Relaxed point defects in YSrPd2 (R3)

Each is one defect in a periodic cell, named by the atoms that it adds and removes. Nearby atoms may have rearranged, and its site needn't be the most stable one. Unless it was free, the lattice is the bulk crystal's, which may come from another functional.

One interstitial H atom (HPd6Sr3Y3), relaxed in LDA with the lattice free:
13
Lattice="0 -0.0001 5.8771 0.0001 -7.3555 -9.7953 6.3703 3.678 -9.7951" pbc="T T T"
Y 5.576 -1.453 -12.438
Pd 5.208 -0.57 -9.683
H 6.354 3.668 -9.58
Sr 4.111 -3.274 -9.289
Y 4.807 1.876 -8.52
Pd 2.055 -4.97 -8.187
Pd 3.257 -0.577 -7.724
Pd 3.243 -3.092 -6.228
Pd 4.226 1.116 -5.765
Sr 1.464 -5.631 -5.371
Y 2.309 -0.454 -4.602
Pd 1.023 -3.002 -4.269
Sr 0.746 -2.16 -1.452
